Relaxed surfaces of CaLa2Bi2 (P4/mbm)

Miller indices refer to the conventional cell with roughly a = 8.7 Å, c = 4.5 Å. A slab's termination, or an adsorbate's site, needn't be the most stable one. Unless it was free, the lattice is the bulk crystal's, which may come from another functional.

A (100) slab (8 Bi, 4 Ca and 8 La atoms), relaxed in RPBE:
20
Lattice="4.5317 0 0 0 17.7149 0 0 0 24.4975" pbc="T T F"
Ca 0 17.707 8.032
Bi 0 5.563 9.132
Bi 0 14.652 9.193
La 2.266 3.188 9.372
La 2.266 12.258 9.381
Bi 0 10.226 10.644
La 2.266 7.414 10.714
Bi 0 1.315 11.061
La 2.266 16.35 11.093
Ca 0 4.429 12.249
Ca 0 13.286 12.249
Bi 0 7.543 13.437
La 2.266 10.223 13.405
La 2.266 1.443 13.784
Bi 0 16.347 13.854
La 2.266 5.669 15.126
La 2.266 14.315 15.117
Bi 0 11.921 15.305
Bi 0 3.295 15.366
Ca 0 8.865 16.466

A (100) slab with N added as an adsorbate (16 Bi, 8 Ca, 16 La and 1 N atoms), relaxed in RPBE with the first 22 atoms held:
41
Lattice="9.0635 0 0 0 17.7149 0 0 0 24.4975" pbc="T T F"
Ca 0 17.707 6.782
Ca 4.532 17.707 6.782
Bi 0 5.563 7.882
Bi 4.532 5.563 7.882
Bi 0 14.652 7.943
Bi 4.532 14.652 7.943
La 2.266 3.188 8.122
La 6.798 3.188 8.122
La 2.266 12.258 8.131
La 6.798 12.258 8.131
Bi 0 10.226 9.394
Bi 4.532 10.226 9.394
La 2.266 7.414 9.464
La 6.798 7.414 9.464
Bi 0 1.315 9.811
Bi 4.532 1.315 9.811
La 2.266 16.35 9.843
La 6.798 16.35 9.843
Ca 0 4.429 10.999
Ca 4.532 4.429 10.999
Ca 0 13.286 10.999
Ca 4.532 13.286 10.999
N 2.266 12.964 11.506
La 2.266 10.623 12.06
Bi 0.017 7.537 12.189
Bi 4.515 7.537 12.189
La 6.798 10.201 12.194
La 2.266 1.401 12.545
La 6.798 1.405 12.53
Bi 4.561 16.343 12.578
Bi 9.034 16.343 12.578
La 2.266 14.06 13.518
La 2.266 5.627 13.871
La 6.798 5.651 13.859
La 6.798 14.304 13.919
Bi 4.534 3.271 14.103
Bi 9.061 3.271 14.103
Bi 4.665 11.832 14.21
Bi 8.93 11.832 14.21
Ca 0.055 8.812 15.232
Ca 4.476 8.812 15.232

A (100) slab with N added as an adsorbate (16 Bi, 8 Ca, 16 La and 1 N atoms), relaxed in RPBE with the first 22 atoms held:
41
Lattice="9.0635 0 0 0 17.7149 0 0 0 24.4975" pbc="T T F"
Ca 0 17.707 6.782
Ca 4.532 17.707 6.782
Bi 0 5.563 7.882
Bi 4.532 5.563 7.882
Bi 0 14.652 7.943
Bi 4.532 14.652 7.943
La 2.266 3.188 8.122
La 6.798 3.188 8.122
La 2.266 12.258 8.131
La 6.798 12.258 8.131
Bi 0 10.226 9.394
Bi 4.532 10.226 9.394
La 2.266 7.414 9.464
La 6.798 7.414 9.464
Bi 0 1.315 9.811
Bi 4.532 1.315 9.811
La 2.266 16.35 9.843
La 6.798 16.35 9.843
Ca 0 4.429 10.999
Ca 4.532 4.429 10.999
Ca 0 13.286 10.999
Ca 4.532 13.286 10.999
La 6.798 10.157 12.136
Bi 0.084 7.532 12.152
Bi 4.448 7.532 12.152
La 2.266 10.215 12.165
La 6.798 1.422 12.553
La 2.266 1.459 12.559
Bi 0.006 16.317 12.601
Bi 4.525 16.317 12.601
La 2.266 5.566 13.852
La 2.266 14.273 13.868
La 6.798 14.293 13.868
Bi 4.546 11.89 14.047
Bi 9.049 11.89 14.047
Bi 4.555 3.281 14.102
Bi 9.04 3.281 14.102
La 6.798 5.982 14.055
N 6.798 7.887 15.133
Ca 4.799 8.826 15.258
Ca 8.796 8.826 15.258

A (100) slab (16 Bi, 8 Ca and 16 La atoms), relaxed in RPBE with the first 22 atoms held:
40
Lattice="9.0635 0 0 0 17.7149 0 0 0 24.4975" pbc="T T F"
Ca 0 17.707 6.782
Ca 4.532 17.707 6.782
Bi 0 5.563 7.882
Bi 4.532 5.563 7.882
Bi 0 14.652 7.943
Bi 4.532 14.652 7.943
La 2.266 3.188 8.122
La 6.798 3.188 8.122
La 2.266 12.258 8.131
La 6.798 12.258 8.131
Bi 0 10.226 9.394
Bi 4.532 10.226 9.394
La 2.266 7.414 9.464
La 6.798 7.414 9.464
Bi 0 1.315 9.811
Bi 4.532 1.315 9.811
La 2.266 16.35 9.843
La 6.798 16.35 9.843
Ca 0 4.429 10.999
Ca 4.532 4.429 10.999
Ca 0 13.286 10.999
Ca 4.532 13.286 10.999
Bi 0.003 7.543 12.188
Bi 4.528 7.543 12.188
La 2.266 10.225 12.155
La 6.798 10.215 12.151
La 2.266 1.438 12.535
La 6.798 1.433 12.538
Bi 0.003 16.343 12.598
Bi 4.529 16.343 12.598
La 2.266 5.668 13.875
La 6.798 5.671 13.873
La 2.266 14.308 13.865
La 6.798 14.32 13.86
Bi 4.536 11.921 14.049
Bi 9.06 11.921 14.049
Bi 4.533 3.294 14.112
Bi 9.062 3.294 14.112
Ca 4.541 8.871 15.215
Ca 9.054 8.871 15.215
